Relaxed crystal structures

CsK2 (P63/mmc), relaxed in PBE:
{"group": "P6_3/mmc", "cell": {"a": 9.079, "c": 14.86}, "sites": [["Cs", "4f", "1/3", "2/3", 0.063], ["K", "2a", 0, 0, 0], ["K", "6h", 0.8308, 0.6616, 0.25]]}

Ca2Au3Al (P63/mmc), relaxed in PBE:
{"group": "P6_3/mmc", "cell": {"a": 5.838, "c": 8.618}, "sites": [["Ca", "4f", "1/3", "2/3", 0.0572], ["Al", "2a", 0, 0, 0], ["Au", "6h", 0.8318, 0.6636, 0.25]]}

Sc2Ni3As (P63/mmc), relaxed in PBE:
{"group": "P6_3/mmc", "cell": {"a": 5.031, "c": 7.843}, "sites": [["Sc", "4f", "1/3", "2/3", 0.0582], ["As", "2a", 0, 0, 0], ["Ni", "6h", 0.8297, 0.6594, 0.25]]}

Lu2Ni3Si (P63/mmc), relaxed in PBE:
{"group": "P6_3/mmc", "cell": {"a": 5.134, "c": 7.925}, "sites": [["Lu", "4f", "1/3", "2/3", 0.0587], ["Si", "2a", 0, 0, 0], ["Ni", "6h", 0.8339, 0.6678, 0.25]]}

Sc2Ni3Ge (P63/mmc), relaxed in PBE:
{"group": "P6_3/mmc", "cell": {"a": 5.036, "c": 7.867}, "sites": [["Sc", "4f", "1/3", "2/3", 0.06], ["Ge", "2a", 0, 0, 0], ["Ni", "6h", 0.8294, 0.6588, 0.25]]}
